Relaxed structures: I41/amd WB(001) on F-43m InAs(100)

4 cells of WB(001) on 2 of InAs(100), with [100] along [001]; the film is strained by −2.5% and −2.5% in the plane and +2.4% along its normal. The learned potential PET-MAD placed the film on the substrate, for up to three pairs of terminations. DFT then relaxed up to 6 Å on each side of the interface, with the rest of the substrate held and the rest of the film rigid, and the same atoms of each slab alone.

The interface (16 As, 24 B, 16 In and 24 W atoms), relaxed in r2SCAN+rVV10:
80
Lattice="4.3047 4.3047 0 -4.3047 4.3047 0 0 0 50.4" pbc="T T F"
As 2.148 4.309 6.709
In 2.151 2.656 8.626
In 2.152 5.948 8.64
As 0.004 2.158 10.079
As -0.005 6.462 10.078
In -4.281 4.311 11.627
In -0.024 4.31 11.627
As -2.152 4.305 13.139
As 2.152 4.305 13.139
In -2.152 2.152 14.661
In 2.152 2.152 14.661
As 0 2.152 16.183
As 0 6.457 16.183
In 0 0 17.705
In 0 4.305 17.705
As -2.152 4.305 19.227
As 2.152 4.305 19.227
In -2.152 2.152 20.749
In 2.152 2.152 20.749
As 0 2.152 22.271
As 0 6.457 22.271
In 0 0 23.793
In 0 4.305 23.793
As -2.152 4.305 25.315
As 2.152 4.305 25.315
In -2.135 6.43 26.812
In -2.182 2.188 26.863
As 0.041 2.32 28.327
As -0.056 6.596 28.4
In 0.519 4.476 29.893
In 4.008 4.564 29.921
As -2.126 3.399 30.616
B -1.201 4.491 32.155
B 3.084 4.456 32.197
B 0.938 6.616 32.211
B 0.951 2.33 32.25
W 0.95 4.466 32.644
W -3.394 4.49 32.67
W -1.211 2.318 32.777
W -1.213 6.625 32.777
W 0.938 2.319 34.604
W -1.216 4.462 34.563
W 3.093 4.476 34.59
W 0.947 6.631 34.591
B -1.208 2.319 35.304
B -3.369 4.479 35.29
B 0.941 4.478 35.292
B -1.209 6.626 35.28
B -0.134 3.406 36.341
B -2.283 5.548 36.338
B 2.013 5.551 36.346
B -0.132 7.705 36.342
W -0.132 1.246 37.077
W -2.283 3.405 37.065
W 2.023 3.397 37.07
W -0.138 5.554 37.072
W -0.133 3.402 38.885
W -2.285 5.554 38.885
W 2.019 5.554 38.885
W -0.133 7.706 38.885
B -0.134 1.25 39.607
B -2.286 3.402 39.607
B 2.018 3.402 39.607
B -0.134 5.555 39.607
B -1.211 2.327 40.687
B -3.364 4.479 40.687
B 0.941 4.479 40.687
B -1.211 6.632 40.687
W 0.942 2.326 41.354
W -1.21 4.478 41.354
W 3.095 4.478 41.354
W 0.942 6.631 41.354
W -1.21 2.327 43.214
W -3.363 4.479 43.214
W 0.942 4.479 43.214
W -1.211 6.631 43.214
B 0.941 2.327 43.715
B -1.211 4.479 43.715
B 3.093 4.479 43.715
B 0.941 6.631 43.715

The strained slab of I41/amd WB(001) alone (24 B and 24 W atoms), relaxed in r2SCAN+rVV10:
48
Lattice="4.3047 4.3047 0 -4.3047 4.3047 0 0 0 25.6" pbc="T T F"
B 0.945 2.385 7.076
B -1.207 4.537 7.076
B 3.098 4.537 7.076
B 0.945 6.689 7.076
W -1.207 2.385 7.539
W -3.359 4.537 7.539
W 0.945 4.537 7.539
W -1.207 6.689 7.539
W 0.945 2.385 9.392
W -1.207 4.537 9.392
W 3.098 4.537 9.392
W 0.945 6.689 9.392
B -1.207 2.385 10.088
B -3.359 4.537 10.088
B 0.945 4.537 10.088
B -1.207 6.689 10.088
B -0.131 3.461 11.155
B -2.283 5.613 11.155
B 2.021 5.613 11.155
B -0.131 7.766 11.155
W -0.131 1.308 11.871
W -2.283 3.461 11.871
W 2.022 3.461 11.871
W -0.131 5.613 11.871
W -0.131 3.461 13.703
W -2.283 5.613 13.703
W 2.022 5.613 13.703
W -0.131 7.765 13.703
B -0.132 1.309 14.425
B -2.284 3.461 14.425
B 2.021 3.461 14.425
B -0.131 5.614 14.425
B -1.209 2.386 15.506
B -3.361 4.538 15.506
B 0.944 4.538 15.506
B -1.209 6.691 15.506
W 0.945 2.385 16.173
W -1.207 4.537 16.173
W 3.097 4.537 16.173
W 0.945 6.69 16.173
W -1.208 2.386 18.033
W -3.361 4.538 18.033
W 0.944 4.538 18.033
W -1.208 6.691 18.033
B 0.943 2.386 18.534
B -1.209 4.538 18.534
B 3.096 4.538 18.534
B 0.943 6.69 18.534

The interface (16 As, 24 B, 16 In and 24 W atoms), relaxed in r2SCAN+rVV10:
80
Lattice="4.3047 4.3047 0 -4.3047 4.3047 0 0 0 50.4" pbc="T T F"
In -4.298 4.301 7.52
As -1.806 4.308 7.645
As 1.816 4.307 7.645
In -2.152 2.154 9.245
In 2.153 2.156 9.246
As 0 2.145 10.781
As 0 6.464 10.782
In 0 0 12.291
In 0 4.305 12.291
As -2.152 4.305 13.812
As 2.152 4.305 13.812
In -2.152 2.152 15.334
In 2.152 2.152 15.334
As 0 2.152 16.856
As 0 6.457 16.856
In 0 0 18.378
In 0 4.305 18.378
As -2.152 4.305 19.9
As 2.152 4.305 19.9
In -2.152 2.152 21.422
In 2.152 2.152 21.422
As 0 2.152 22.944
As 0 6.457 22.944
In 0 0 24.466
In 0 4.305 24.466
As -2.143 4.291 25.964
As 2.141 4.265 26.001
In -2.137 2.181 27.516
In -2.095 6.371 27.572
As -0.017 1.946 29.049
As -0.029 7.039 29.081
In 0.736 4.472 29.327
B 2.014 2.069 31.447
B 4.166 4.227 31.454
B 2.02 6.38 31.455
B -0.161 4.221 31.556
W -0.134 2.043 31.738
W -0.14 6.398 31.727
W -2.292 4.226 31.931
W 2.015 4.228 31.893
W 2.011 2.069 33.779
W -0.14 4.224 33.786
W 4.163 4.222 33.777
W 2.009 6.374 33.775
B -2.296 4.221 34.447
B 2.011 4.222 34.447
B -0.142 2.07 34.46
B -0.142 6.375 34.467
B 0.933 3.143 35.523
B -1.217 5.3 35.527
B 3.086 5.3 35.518
B 0.933 7.447 35.522
W 0.934 0.991 36.26
W -1.221 3.146 36.261
W 3.086 3.15 36.261
W 0.936 5.296 36.26
W 0.935 3.145 38.063
W -1.217 5.298 38.063
W 3.087 5.298 38.063
W 0.935 7.45 38.063
B 0.934 0.994 38.785
B -1.218 3.146 38.785
B 3.086 3.146 38.785
B 0.934 5.298 38.785
B -0.143 2.071 39.866
B -2.296 4.223 39.866
B 2.009 4.223 39.866
B -0.143 6.375 39.866
W 2.01 2.07 40.533
W -0.142 4.222 40.533
W 4.163 4.222 40.533
W 2.01 6.374 40.533
W -0.143 2.071 42.393
W -2.295 4.223 42.393
W 2.01 4.223 42.393
W -0.142 6.375 42.393
B 2.009 2.07 42.894
B -0.143 4.223 42.894
B 4.161 4.223 42.894
B 2.009 6.375 42.894
